Relaxed point defects in Sr4Zr4O11 (Pm)

Each is one defect in a periodic cell, named by the atoms that it adds and removes. Nearby atoms may have rearranged, and its site needn't be the most stable one. Unless it was free, the lattice is the bulk crystal's, which may come from another functional.

Zr in place of one O atom (O43Sr16Zr17, charge -3, atomic moments summing to 0.6 μB), loosely relaxed in r2SCAN:
76
Lattice="-11.6008 0 0.0013 -5.7916 8.2191 -5.8408 -5.7916 -8.2191 -5.8408" pbc="T T T"
Sr -17.319 0.073 -11.58
O -21.641 -1.989 -10.244
O -15.807 1.869 -10.188
O -15.72 -1.846 -10.123
O -12.175 -0.056 -9.167
Zr -20.414 1.822 -9.223
Zr -11.562 2.081 -9.055
Zr -11.668 -2.049 -8.955
Zr -17.37 -2.121 -8.881
Zr -17.557 2.095 -8.871
O -17.525 -0.066 -8.84
Sr -14.615 0.105 -8.771
Sr -20.123 -0.641 -8.626
O -13.289 2.248 -7.659
O -19.059 -2.579 -7.629
O -13.277 -2.39 -7.637
O -19.093 3.028 -7.648
O -10.336 1.63 -7.416
O -10.389 -1.82 -7.284
O -16.234 -1.95 -7.155
O -16.25 1.858 -7.18
Sr -11.804 -4.18 -6.253
Sr -17.424 -4.192 -6.219
O -14.179 -0.034 -6.202
Zr -8.638 2.024 -6.228
Sr -17.409 4.181 -6.162
Sr -11.83 4.171 -6.223
Zr -14.537 -6.339 -6.14
Zr -8.792 -6.055 -5.978
Zr -8.737 -2.204 -5.975
Zr -14.519 -2.094 -5.99
O -8.297 -0.104 -5.983
Sr -11.583 0.027 -5.962
Zr -14.531 2.037 -6.039
Zr -14.524 6.47 -6.025
Sr -17.35 -0.049 -5.867
Zr -8.741 6.22 -5.927
O -12.856 -5.981 -4.862
O -7.035 2.333 -4.885
O -7.153 -5.79 -4.793
O -7.098 -2.453 -4.767
O -12.937 2.435 -4.776
O -12.942 -2.434 -4.702
O -7.168 5.745 -4.734
O -12.91 6.092 -4.693
O -10.045 1.753 -4.51
O -9.99 -1.812 -4.382
O -15.791 -1.718 -4.345
O -15.709 1.808 -4.324
O -12.097 -0.001 -3.412
O -6.24 0.017 -3.376
Sr -14.581 4.013 -3.27
Sr -8.717 4.064 -3.297
Sr -8.75 0.039 -3.207
Zr -11.631 2.016 -3.189
Zr -5.875 2.063 -3.153
Sr -8.736 -4.156 -3.116
Zr -11.616 -2.043 -3.103
Zr -5.939 -2.028 -3.081
Sr -3.116 -3.514 -2.962
O -11.212 4.051 -3.045
O -5.465 4.099 -3.049
O -5.57 -4.062 -2.892
O -11.2 -4.034 -2.945
Sr -2.991 0.083 -2.849
O -7.479 2.444 -1.975
O -7.506 -2.37 -1.838
O -13.299 2.235 -1.849
O -13.186 -2.056 -1.707
O -4.582 -1.737 -1.468
O -10.364 -1.599 -1.462
O -10.417 1.648 -1.531
O -4.642 1.801 -1.445
O -7.964 0.022 -0.897
O -2.73 0.056 -0.222
Sr -0.166 0.013 -0.088

O in place of one Sr atom (O45Sr15Zr16, charge -2), loosely relaxed in r2SCAN:
76
Lattice="-11.6008 0 0.0013 -5.7916 8.2191 -5.8408 -5.7916 -8.2191 -5.8408" pbc="T T T"
O -15.832 -1.775 -10.267
O -21.62 -1.693 -10.22
O -21.617 1.778 -10.223
O -15.806 1.756 -10.243
O -17.854 0.01 -9.1
Zr -11.654 -2.097 -8.975
Zr -17.472 -2.038 -8.973
O -12.061 0.002 -9.034
Zr -11.668 2.048 -8.928
Zr -17.465 2.102 -8.887
Sr -14.594 -0.03 -8.795
Sr -8.774 0.031 -8.775
O -11.193 -4.109 -8.745
O -19.187 2.251 -7.777
O -19.106 -2.34 -7.7
O -13.331 2.35 -7.701
O -13.271 -2.369 -7.642
O -16.162 1.612 -7.364
O -16.191 -1.767 -7.314
O -10.394 -1.714 -7.293
O -10.418 1.767 -7.275
Sr -17.575 -4.106 -6.23
O -8.287 0.012 -6.174
Sr -11.787 4.111 -6.191
Sr -11.707 -4.108 -6.131
O -14.135 -0.008 -6.144
Zr -14.536 -6.173 -6.014
Zr -8.777 -6.212 -6.03
Zr -14.538 -2.046 -6.015
Zr -8.779 -2.008 -6.029
Zr -14.63 2.071 -6.042
Zr -8.711 2.11 -6.026
Zr -14.63 6.148 -6.042
Zr -8.712 6.107 -6.025
Sr -11.639 0.008 -5.858
O -14.835 4.111 -5.929
Sr -5.805 -0.009 -5.848
O -12.934 -5.861 -4.76
O -7.128 -5.858 -4.772
O -12.934 -2.357 -4.762
O -7.128 -2.359 -4.773
O -12.944 2.327 -4.777
O -12.944 5.892 -4.777
O -7.236 5.929 -4.651
O -7.238 2.289 -4.647
O -15.823 -1.776 -4.381
O -10.014 -1.753 -4.401
O -15.829 1.693 -4.379
O -10.041 1.774 -4.427
Sr -8.706 -4.11 -3.291
O -12.065 -0.009 -3.258
Sr -14.505 4.111 -3.263
Sr -14.584 -4.108 -3.214
O -11.222 -4.109 -3.191
O -6.27 0 -3.191
Sr -8.768 4.113 -3.181
Zr -5.877 -2.046 -3.088
Zr -11.68 2.037 -3.133
Zr -5.861 2.099 -3.134
O -5.498 -4.11 -2.982
Zr -11.675 -2.102 -3.046
Sr -8.802 0.029 -2.954
O -11.303 4.108 -3.035
Sr -2.983 -0.032 -2.931
O -13.395 -2.251 -1.934
O -7.541 -2.349 -1.86
O -13.312 2.342 -1.858
O -7.479 2.372 -1.801
O -10.37 -1.61 -1.522
O -4.601 1.714 -1.452
O -10.397 1.766 -1.475
O -4.627 -1.768 -1.434
O -8.344 0.011 -0.301
O -2.496 -0.013 -0.33
Sr -5.85 -0.01 -0.019
Sr -0.014 0.009 -0.006

O in place of one Sr atom (O45Sr15Zr16, charge -4), loosely relaxed in r2SCAN:
76
Lattice="-11.6008 0 0.0013 -5.7916 8.2191 -5.8408 -5.7916 -8.2191 -5.8408" pbc="T T T"
O -15.75 -1.882 -10.199
O -15.751 1.876 -10.199
O -10.675 -0.004 -9.796
Zr -11.601 -1.735 -9.076
O -17.646 -0.005 -9.103
Zr -11.598 1.727 -9.076
Zr -17.442 -2.14 -8.973
Zr -17.442 2.129 -8.973
Sr -20.169 -0.007 -8.773
Sr -14.839 -0.006 -8.736
O -12.552 -0.004 -8.331
O -19.151 -2.26 -7.81
O -19.151 2.247 -7.81
O -13.263 -2.386 -7.629
O -13.262 2.375 -7.631
O -16.183 -1.788 -7.282
O -10.358 -1.759 -7.336
O -10.356 1.746 -7.335
O -16.181 1.774 -7.283
Sr -11.704 -4.079 -6.313
Sr -11.706 4.069 -6.311
O -8.202 -0.008 -6.187
Zr -14.475 -2.11 -6.061
Zr -8.724 -2.047 -6.052
Zr -8.722 2.032 -6.053
Zr -14.475 2.1 -6.061
Zr -14.558 -6.209 -6.023
Zr -8.691 -6.198 -6.029
Sr -17.378 -4.274 -6.031
Sr -11.692 -0.006 -5.959
Sr -17.38 4.261 -6.025
Zr -14.557 6.202 -6.022
Zr -8.691 6.192 -6.029
O -14.333 -0.005 -5.857
Sr -17.31 -0.006 -5.829
O -7.049 -2.345 -4.87
O -7.049 2.332 -4.871
O -12.842 -5.899 -4.831
O -12.864 -2.393 -4.783
O -12.866 2.382 -4.781
O -12.839 5.892 -4.835
O -7.179 -5.909 -4.708
O -7.177 5.903 -4.711
O -15.791 -5.809 -4.511
O -15.784 5.807 -4.504
O -9.962 -1.759 -4.429
O -9.963 1.747 -4.43
O -15.74 -1.956 -4.328
O -15.741 1.945 -4.33
O -12.081 -0.005 -3.363
O -6.081 -0.006 -3.257
Sr -14.621 -4.075 -3.189
Sr -8.671 -4.132 -3.183
Sr -14.623 4.064 -3.186
Sr -8.664 4.123 -3.186
Zr -5.847 -2.148 -3.12
Zr -11.627 -2.023 -3.089
Sr -14.607 -0.007 -3.077
Zr -11.626 2.014 -3.091
Zr -5.848 2.135 -3.122
O -5.636 -4.174 -3.009
O -11.257 -4.086 -2.965
O -11.251 4.077 -2.974
O -5.637 4.162 -3.015
Sr -8.697 -0.006 -2.899
O -7.53 -2.224 -1.943
O -7.53 2.212 -1.944
O -13.282 -2.298 -1.846
O -13.279 2.293 -1.845
O -10.294 -1.838 -1.553
O -10.294 1.833 -1.553
O -4.649 -1.981 -1.429
O -4.648 1.973 -1.433
O -3.029 -0.003 -0.444
O -8.22 -0.003 -0.287
Sr -5.711 -0.006 -0.086

O in place of one Sr atom (O45Sr15Zr16, charge +1, atomic moments summing to 0.3 μB), loosely relaxed in r2SCAN:
76
Lattice="-11.6008 0 0.0013 -5.7916 8.2191 -5.8408 -5.7916 -8.2191 -5.8408" pbc="T T T"
O -20.027 -0.002 -11.582
O -11.285 0.001 -9.637
Zr -17.462 -2.12 -8.984
Zr -11.627 -2.136 -9.008
O -17.794 -0.008 -9.047
Sr -14.784 -0.032 -9.016
Zr -17.449 2.104 -8.991
Zr -11.639 2.132 -9.012
Sr -20.34 0.049 -8.852
O -11.245 -4.157 -8.684
O -11.271 4.151 -8.729
O -12.313 -0.002 -8.543
O -18.971 -2.475 -7.571
O -13.149 -2.52 -7.552
O -18.958 2.382 -7.585
O -13.155 2.523 -7.56
O -10.192 -1.705 -7.501
O -10.209 1.719 -7.496
O -16.047 -1.76 -7.436
O -16.031 1.752 -7.446
Sr -17.475 -4.154 -6.117
Sr -11.7 -4.167 -6.085
Zr -14.465 -2.007 -6.087
Zr -8.687 -1.964 -6.07
O -14.061 -0.004 -6.105
O -8.235 -0.006 -6.12
Zr -14.456 2.001 -6.09
Zr -8.727 2.105 -6.059
Sr -17.484 4.147 -6.116
Sr -11.694 4.174 -6.099
Zr -8.633 -6.318 -6.03
Zr -14.584 -6.249 -6.023
Sr -17.337 0.034 -5.976
Sr -11.499 0.006 -5.984
Zr -14.591 6.247 -6.019
Zr -8.667 6.155 -6.038
O -8.408 8.185 -5.83
O -13.073 -5.785 -4.651
O -13.04 -2.466 -4.675
O -7.238 -2.456 -4.663
O -7.215 2.418 -4.658
O -13.03 2.457 -4.68
O -10.162 -6.387 -4.591
O -15.927 -5.798 -4.592
O -7.31 -5.665 -4.593
O -10.115 -1.766 -4.59
O -10.11 1.727 -4.573
O -7.295 5.683 -4.575
O -15.938 5.766 -4.604
O -13.085 5.775 -4.646
O -10.184 6.378 -4.577
O -15.885 -1.841 -4.548
O -15.876 1.85 -4.545
O -12.079 -0.006 -3.361
O -6.232 -0.002 -3.319
Sr -14.533 -4.096 -3.173
Sr -8.718 4.016 -3.157
Sr -14.523 4.076 -3.199
O -11.228 -4.1 -3.119
Sr -8.712 -4.009 -3.139
Zr -5.826 -2.056 -3.114
Zr -11.648 -2.037 -3.115
Sr -14.593 -0.029 -3.087
Sr -8.766 0.011 -3.127
Zr -11.649 2.029 -3.113
Zr -5.817 2.052 -3.102
O -11.231 4.086 -3.103
O -13.164 -2.398 -1.743
O -7.325 -2.202 -1.663
O -10.109 -1.909 -1.742
O -10.113 1.897 -1.734
O -7.316 2.204 -1.658
O -13.168 2.4 -1.733
O -4.394 -1.676 -1.624
O -4.377 1.645 -1.618
Sr -5.776 -0.02 -0.144

O in place of one Zr atom (O45Sr16Zr15, charge -2), loosely relaxed in r2SCAN:
76
Lattice="-11.6008 0 0.0013 -5.7916 8.2191 -5.8408 -5.7916 -8.2191 -5.8408" pbc="T T T"
O -19.723 0.049 -11.535
O -21.479 -1.884 -10.26
O -15.615 -1.876 -10.155
O -15.291 1.805 -10.155
O -21.369 1.845 -10.146
Sr -17.438 1.863 -9.3
O -11.95 -0.085 -9.198
Zr -17.357 -2.182 -9.057
Zr -11.575 -2.13 -9.107
Zr -11.587 1.979 -9.069
Sr -20.335 -0.085 -8.843
Sr -14.476 -0.07 -8.799
O -17.872 -0.322 -8.66
O -13.219 -2.421 -7.789
O -13.243 2.2 -7.783
O -19.237 2.37 -7.788
O -19.009 -2.625 -7.682
O -10.344 -1.916 -7.363
O -16.078 -2.014 -7.263
O -10.415 1.679 -7.323
O -16.135 1.722 -7.206
Sr -11.65 -4.039 -6.427
Sr -17.493 3.95 -6.393
Sr -17.47 -4.169 -6.282
Sr -11.678 4.01 -6.326
O -14.04 -0.106 -6.166
O -8.329 -0.084 -6.22
Zr -14.573 -6.305 -6.143
Zr -8.703 -6.245 -6.09
Zr -14.425 -2.15 -6.066
Zr -8.651 -2.176 -6.118
Sr -17.399 -0.129 -6.12
Zr -14.506 1.947 -6.104
Zr -8.703 1.995 -6.14
Zr -8.754 6.138 -6.079
Zr -14.363 6.227 -6.053
O -9.154 4.054 -5.972
Sr -11.51 -0.095 -5.891
O -14.343 -4.287 -5.721
O -6.837 -6.042 -4.993
O -7.021 -2.411 -4.862
O -12.684 -2.246 -4.879
O -7.015 5.803 -4.905
O -12.792 2.303 -4.849
O -7.058 2.288 -4.831
O -12.85 5.587 -4.758
O -15.674 -1.914 -4.423
O -9.872 -1.797 -4.44
O -9.919 1.644 -4.401
O -15.64 1.756 -4.342
O -6.148 -0.058 -3.443
Sr -8.591 4.044 -3.428
Sr -8.692 -4.197 -3.257
Sr -14.512 3.998 -3.316
Zr -11.527 -2.121 -3.165
Zr -5.8 -2.076 -3.18
O -11.97 -0.028 -3.192
Zr -11.603 2.018 -3.213
Zr -5.767 1.957 -3.166
O -5.548 -4.176 -3.102
Sr -14.638 -4.049 -3.132
Sr -8.669 -0.078 -3.138
O -5.49 4.041 -3.141
O -11.146 -4.061 -3.046
Sr -14.461 -0.105 -3.027
O -11.038 3.982 -2.963
O -13.178 -2.377 -1.874
O -7.414 -2.302 -1.896
O -7.46 2.217 -1.885
O -13.205 2.295 -1.935
O -4.416 -2.004 -1.664
O -10.175 -1.661 -1.513
O -4.559 1.967 -1.475
O -10.332 1.629 -1.433
O -2.508 -0.078 -0.472
Sr -11.683 -0.123 -0.201

O in place of one Zr atom (O45Sr16Zr15, charge -4), relaxed in r2SCAN:
76
Lattice="-11.6008 0 0.0013 -5.7916 8.2191 -5.8408 -5.7916 -8.2191 -5.8408" pbc="T T T"
O -21.479 -1.868 -10.247
O -15.666 -1.778 -10.192
O -21.454 1.768 -10.225
O -15.268 1.802 -10.166
Sr -17.406 1.869 -9.255
O -11.922 -0.062 -9.193
Zr -17.4 -2.105 -9.092
Zr -11.593 -2.135 -9.08
Zr -11.588 2.036 -9.072
Sr -14.441 -0.038 -8.806
Sr -8.857 -0.035 -8.765
O -18.074 -0.3 -8.741
O -13.226 -2.394 -7.792
O -13.235 2.271 -7.808
O -19.022 -2.604 -7.67
O -19.213 2.408 -7.703
O -10.342 -1.862 -7.369
O -16.114 -1.82 -7.359
O -10.414 1.692 -7.319
O -16.103 1.636 -7.184
Sr -17.44 -4.18 -6.356
Sr -11.649 -4.07 -6.354
Sr -17.473 3.993 -6.398
O -13.931 -0.064 -6.259
Sr -11.68 4.017 -6.312
O -8.375 -0.066 -6.218
Zr -8.69 -6.261 -6.098
Zr -14.456 -6.179 -6.11
Zr -8.651 -2.167 -6.097
Zr -14.502 -2.071 -6.108
Sr -17.469 -0.071 -6.109
Zr -14.493 1.96 -6.088
Zr -8.712 2.045 -6.099
Zr -14.42 6.167 -6.068
Zr -8.743 6.152 -6.088
Sr -11.479 -0.073 -5.861
O -9.208 4.086 -5.909
O -6.864 -5.951 -4.975
O -13.065 -5.426 -4.987
O -12.784 2.298 -4.878
O -7.024 2.307 -4.871
O -7.034 5.781 -4.874
O -7.059 -2.467 -4.836
O -12.859 -2.377 -4.842
O -12.903 5.619 -4.803
O -15.735 -1.808 -4.484
O -9.928 -1.784 -4.443
O -9.92 1.638 -4.384
O -15.643 1.74 -4.361
O -6.216 -0.058 -3.45
Sr -8.662 4.076 -3.351
Sr -8.705 -4.184 -3.276
Sr -14.457 -4.127 -3.329
O -12.013 -0.042 -3.255
Sr -14.513 4.003 -3.292
Zr -11.573 -2.135 -3.154
Zr -5.793 -2.074 -3.171
Zr -11.59 2.016 -3.178
Zr -5.793 1.961 -3.169
O -5.411 -4.145 -3.072
O -11.147 4.048 -3.08
O -5.446 4.041 -3.107
O -11.106 -4.044 -3.005
Sr -14.491 -0.071 -2.982
Sr -8.725 -0.048 -2.976
O -13.254 2.295 -1.971
O -7.498 2.256 -2.008
O -13.246 -2.431 -1.893
O -7.425 -2.363 -1.914
O -4.442 -1.857 -1.642
O -10.336 -1.797 -1.49
O -10.417 1.757 -1.492
O -4.519 1.841 -1.53
O -2.394 -0.076 -0.441
O -8.516 -0.031 -0.384
Sr -11.499 -0.022 -0.137

O in place of one Zr atom (O45Sr16Zr15, charge -6), loosely relaxed in r2SCAN:
76
Lattice="-11.6008 0 0.0013 -5.7916 8.2191 -5.8408 -5.7916 -8.2191 -5.8408" pbc="T T T"
Sr -17.106 0.371 -11.416
O -18.781 -0.952 -10.555
O -15.78 -1.724 -10.256
O -15.507 1.891 -10.274
O -21.592 -1.818 -10.148
O -21.501 1.887 -10.13
Zr -17.624 -2.077 -9.143
O -12.052 0.071 -9.145
Zr -11.662 -1.964 -8.929
Sr -19.768 0.489 -8.899
Zr -11.598 2.07 -8.942
O -11.528 -4.051 -8.719
O -17.413 -0.136 -8.553
Sr -14.914 0.193 -8.603
O -13.387 -2.068 -7.781
O -13.26 2.366 -7.69
O -19.062 -2.38 -7.634
O -7.666 2.519 -7.592
O -16.181 6.174 -7.254
O -16.175 -1.996 -7.167
O -10.42 -1.842 -7.222
O -10.466 1.805 -7.162
O -16.429 -6.178 -7.095
O -16.077 1.907 -7.027
Sr -17.484 3.927 -6.558
Sr -17.439 -3.977 -6.277
O -8.264 0.043 -6.197
Sr -11.649 4.008 -6.221
Zr -14.561 -6.202 -6.088
Sr -17.371 0.025 -6.089
O -14.194 0.047 -6.051
Zr -8.554 -6.08 -5.994
Zr -14.516 -2.025 -6.046
Zr -8.723 -1.99 -6.027
Zr -8.718 2.092 -5.991
Zr -8.701 6.244 -6
Zr -14.505 2.183 -5.908
Sr -11.645 -0.001 -5.793
Zr -14.378 6.156 -5.821
Sr -11.606 -4.238 -5.731
O -12.989 -6.093 -4.904
O -12.647 2.113 -4.879
O -6.945 -5.702 -4.808
O -12.815 -2.177 -4.821
O -7.006 2.378 -4.817
O -7.07 5.895 -4.817
O -7.094 -2.246 -4.706
O -13.121 4.931 -4.58
O -9.951 -1.648 -4.387
O -15.692 -1.854 -4.307
O -9.85 1.729 -4.222
O -15.619 1.998 -4.174
Sr -14.407 -4.102 -3.271
O -11.32 -3.98 -3.27
O -6.09 0.047 -3.309
Sr -8.628 4.204 -3.198
Sr -8.885 -4.177 -3.067
Zr -11.6 -2.035 -3.057
Zr -5.777 -2.031 -3.056
Zr -5.841 2.11 -3.087
Zr -11.588 2.157 -3.086
Sr -8.609 -0.083 -2.977
O -11.951 0.062 -3.02
O -11.067 4.146 -3.046
Sr -3.197 4.189 -2.996
O -5.362 -4.063 -2.914
Sr -2.913 0.039 -2.938
O -7.606 2.14 -1.978
O -13.33 2.48 -1.982
O -13.324 -2.297 -1.89
O -7.407 -2.278 -1.755
O -4.536 -1.574 -1.442
O -4.573 1.965 -1.405
O -8.943 0.007 -0.571
O -2.409 0.074 -0.45
Sr -11.433 -0.089 -0.099

O in place of one Zr atom (O45Sr16Zr15, charge -3, atomic moments summing to 0.3 μB), loosely relaxed in r2SCAN:
76
Lattice="-11.6008 0 0.0013 -5.7916 8.2191 -5.8408 -5.7916 -8.2191 -5.8408" pbc="T T T"
O -21.472 -1.939 -10.24
O -15.627 -1.832 -10.167
O -15.27 1.801 -10.16
O -21.351 1.819 -10.137
Sr -17.431 1.874 -9.299
O -11.897 -0.084 -9.196
Zr -11.57 -2.153 -9.076
Zr -17.365 -2.14 -9.064
Zr -11.561 2 -9.06
Sr -14.452 -0.052 -8.791
Sr -8.783 -0.091 -8.835
O -17.976 -0.306 -8.719
O -13.213 -2.43 -7.771
O -13.213 2.224 -7.792
O -18.997 -2.618 -7.668
O -19.202 2.431 -7.729
O -10.335 -1.898 -7.355
O -16.087 -1.846 -7.328
O -10.405 1.69 -7.302
O -16.089 1.671 -7.203
Sr -11.62 -4.094 -6.386
Sr -17.464 3.957 -6.391
Sr -17.408 -4.164 -6.29
Sr -11.66 4.008 -6.325
O -13.955 -0.091 -6.188
O -8.338 -0.078 -6.244
Zr -14.511 -6.251 -6.109
Zr -8.662 -6.266 -6.083
Zr -8.638 -2.172 -6.104
Zr -14.468 -2.115 -6.092
Sr -17.422 -0.082 -6.111
Zr -14.484 1.948 -6.089
Zr -8.689 2.014 -6.12
Zr -14.379 6.147 -6.054
Zr -8.736 6.129 -6.073
O -14.848 -4.181 -5.956
Sr -11.471 -0.09 -5.874
O -9.175 4.063 -5.912
O -6.818 -6.014 -4.98
O -7.011 5.779 -4.875
O -12.805 -2.43 -4.83
O -7.038 -2.441 -4.838
O -12.765 2.299 -4.848
O -7.029 2.298 -4.838
O -12.862 5.581 -4.771
O -9.907 -1.782 -4.451
O -15.714 -1.792 -4.442
O -9.891 1.632 -4.377
O -15.642 1.732 -4.359
O -6.22 -0.057 -3.413
Sr -8.61 4.043 -3.375
Sr -8.68 -4.207 -3.257
Sr -14.546 -4.066 -3.266
Sr -14.5 3.982 -3.286
Zr -11.545 -2.148 -3.161
Zr -5.782 -2.065 -3.173
O -11.979 -0.051 -3.245
Zr -5.77 1.947 -3.157
Zr -11.572 2.014 -3.194
O -5.46 -4.16 -3.106
O -5.455 4.024 -3.098
O -11.096 -4.064 -3.022
Sr -14.461 -0.076 -2.989
Sr -8.72 -0.083 -3.001
O -11.061 4.009 -2.984
O -13.191 -2.415 -1.871
O -7.406 -2.36 -1.892
O -13.189 2.276 -1.939
O -7.439 2.273 -1.891
O -4.414 -1.943 -1.647
O -10.233 -1.749 -1.511
O -10.315 1.63 -1.469
O -4.484 1.875 -1.525
O -2.427 -0.09 -0.441
Sr -11.577 -0.109 -0.16
O -8.361 -0.033 -0.078
